Relaxed structures from a DFT study of Ge on Al's site next to a vacancy of Al in Al2O3 (R-3c)

They can include metastable forms, forms that only their symmetry keeps from distorting, and reference structures, such as a clean host or a free molecule. Many lattices were held, and may come from another functional. Learned potentials proposed many of the starting structures, and made any amorphous part.

A supercell with the defect (74 Al, 1 Ge and 114 O atoms, charge -2), relaxed in r2SCAN:
189
Lattice="4.7596 10.9917 -4.3321 7.1393 -9.6178 -4.3321 -11.8989 -1.374 -4.3321" pbc="T T T"
Al -0.01 0.015 -11.047
Al 0.002 -2.747 -10.582
Al -2.503 1.277 -10.599
Al 2.385 1.362 -10.608
O -3.109 -5.385 -9.753
O -3.108 -2.849 -9.771
O 4.018 1.271 -9.783
O -3.117 2.855 -9.771
O 1.646 2.856 -9.76
O -0.921 4.122 -9.753
O -0.919 -4.124 -9.746
O 1.654 -2.865 -9.74
O -0.71 -1.276 -9.726
O 4.026 -1.264 -9.733
O 1.462 0 -9.742
O -0.736 1.256 -9.747
O -3.108 5.389 -9.745
O -3.214 -0.009 -9.634
O 6.214 0.002 -9.637
Al -4.769 -5.479 -8.925
Al 0.009 -5.491 -8.901
Al -2.378 -1.373 -8.887
Al 2.375 -1.38 -8.902
Al 7.16 -1.418 -8.912
Al -4.761 2.749 -8.887
Al -0.009 2.732 -8.925
Al 4.71 2.753 -8.912
Al -2.388 6.875 -8.901
Al 7.139 1.374 -8.661
Al -4.759 0 -8.631
Al -4.756 -8.235 -8.424
Al -2.381 -4.12 -8.434
Al 2.392 -4.137 -8.405
Al -0.004 0 -8.415
Al 4.735 -0.04 -8.408
Al 9.566 0 -8.408
Al -2.381 4.12 -8.434
Al 2.37 4.121 -8.424
Al -4.752 8.263 -8.405
O 7.864 -0.113 -7.698
O 5.489 1.491 -7.698
O 8.065 2.745 -7.698
O -3.839 -9.617 -7.586
O -6.404 -8.35 -7.601
O -1.673 -8.339 -7.598
O -4.032 -6.752 -7.588
O 0.731 -6.775 -7.559
O -6.223 -5.502 -7.58
O -1.457 -5.494 -7.586
O 3.303 -5.512 -7.581
O -4.037 -4.236 -7.596
O 0.734 -4.236 -7.576
O 5.49 -4.232 -7.586
O -1.64 -2.65 -7.584
O 3.112 -2.643 -7.569
O 7.869 -2.644 -7.602
O -3.824 -1.378 -7.57
O 0.925 -1.38 -7.573
O 5.669 -1.387 -7.556
O 10.45 -1.38 -7.576
O -6.421 -0.12 -7.57
O 3.099 -0.115 -7.576
O -4.034 1.5 -7.57
O 0.737 1.485 -7.579
O 10.266 1.482 -7.556
O -1.452 2.745 -7.595
O 3.294 2.751 -7.601
O -4.024 4.027 -7.584
O 0.724 4.006 -7.588
O 5.483 4.028 -7.555
O -6.406 5.614 -7.573
O -1.653 5.608 -7.586
O 3.109 5.606 -7.586
O 0.919 6.843 -7.597
O -3.837 6.876 -7.576
O -6.406 8.139 -7.569
O -1.637 8.143 -7.56
O -4.017 9.739 -7.581
O -6.439 -2.663 -7.524
O -1.614 -0.122 -7.524
O -6.226 2.786 -7.524
Al -4.753 -2.73 -6.772
Al -7.127 1.36 -6.772
Al -2.398 1.371 -6.772
Al 2.393 -7 -6.711
Al -7.136 -6.896 -6.741
Al -2.386 -6.864 -6.742
Al -0.002 -2.751 -6.73
Al 4.778 -2.746 -6.715
Al 9.494 -2.737 -6.741
Al 2.401 1.391 -6.741
Al -4.755 5.496 -6.73
Al -0.001 5.488 -6.742
Al 4.752 5.48 -6.715
Al -2.273 9.694 -6.711
Al -4.768 -5.492 -6.27
Al 0.02 -5.504 -6.258
Al 4.746 -5.494 -6.276
Al -7.139 -1.355 -6.261
Al -2.396 -1.383 -6.261
Al 2.379 -1.376 -6.25
Al 7.117 -1.218 -6.267
Al -4.744 2.739 -6.261
Al 0.001 2.739 -6.27
Al 4.905 2.69 -6.267
Al -9.512 2.753 -6.27
Al -2.382 6.892 -6.258
Al 2.388 6.881 -6.276
Al 7.137 6.872 -6.25
O 3.851 -6.862 -5.451
O -3.3 -2.787 -5.454
O -7.903 0.13 -5.454
O -3.075 2.658 -5.454
O 1.651 8.341 -5.451
O 6.424 -8.128 -5.422
O -0.933 -6.86 -5.423
O -3.115 -5.61 -5.423
O 1.651 -5.602 -5.401
O 6.41 -5.601 -5.427
O -5.497 -4.013 -5.413
O -0.725 -4.019 -5.415
O 4.028 -4.013 -5.41
O -8.066 -2.735 -5.401
O 1.451 -2.747 -5.408
O 6.215 -2.738 -5.416
O -10.259 -1.484 -5.415
O -5.493 -1.48 -5.403
O -0.738 -1.495 -5.402
O 4.009 -1.494 -5.393
O -3.111 0.106 -5.404
O 1.647 0.11 -5.413
O -10.44 1.382 -5.423
O -5.675 1.375 -5.403
O -0.915 1.369 -5.413
O 3.845 1.369 -5.439
O -7.867 2.646 -5.412
O 1.651 2.637 -5.422
O -5.475 4.231 -5.402
O -0.723 4.23 -5.423
O 4.04 4.23 -5.415
O -3.296 5.505 -5.415
O 1.464 5.493 -5.427
O 6.22 5.519 -5.394
O -0.732 6.745 -5.423
O 4.029 6.762 -5.41
O 6.414 8.361 -5.408
O 3.842 9.615 -5.401
O 4.03 -9.733 -5.305
O 1.655 -8.13 -5.305
O 6.359 0.041 -5.301
O 6.375 2.717 -5.302
Al 4.788 -8.203 -4.58
Al -2.377 -4.124 -4.579
Al 2.376 -4.114 -4.57
Al -9.523 -0.001 -4.579
Al 0 -0.009 -4.569
Al 4.759 -0.001 -4.555
Al -2.38 4.126 -4.579
Al 2.399 4.122 -4.593
Al 4.768 8.244 -4.57
Ge -4.76 0 -4.381
Al 2.357 -6.828 -4.076
Al -4.758 -2.793 -4.116
Al -0.02 -2.751 -4.073
Al 4.761 -2.744 -4.083
Al -7.179 1.396 -4.116
Al -2.341 1.398 -4.116
Al 2.382 1.375 -4.102
Al 0.006 5.489 -4.092
Al 4.762 5.493 -4.083
O -4.007 -1.348 -3.355
O -6.304 0.023 -3.355
O -3.969 1.326 -3.355
O 3.284 -0.002 -3.252
O 0.729 1.261 -3.254
O -1.626 2.871 -3.265
O 3.109 2.866 -3.263
O 0.928 4.121 -3.256
O 3.11 -5.373 -3.244
O 0.914 -4.121 -3.237
O -1.666 -2.852 -3.249
O 3.101 -2.858 -3.241
O 0.723 -1.264 -3.244
O -1.473 0.007 -3.227
O 3.105 5.393 -3.247
Al 2.377 -1.37 -2.397
Al -2.499 -1.32 -2.378
Al 0.008 2.751 -2.41
Al -0.018 -0.012 -1.925
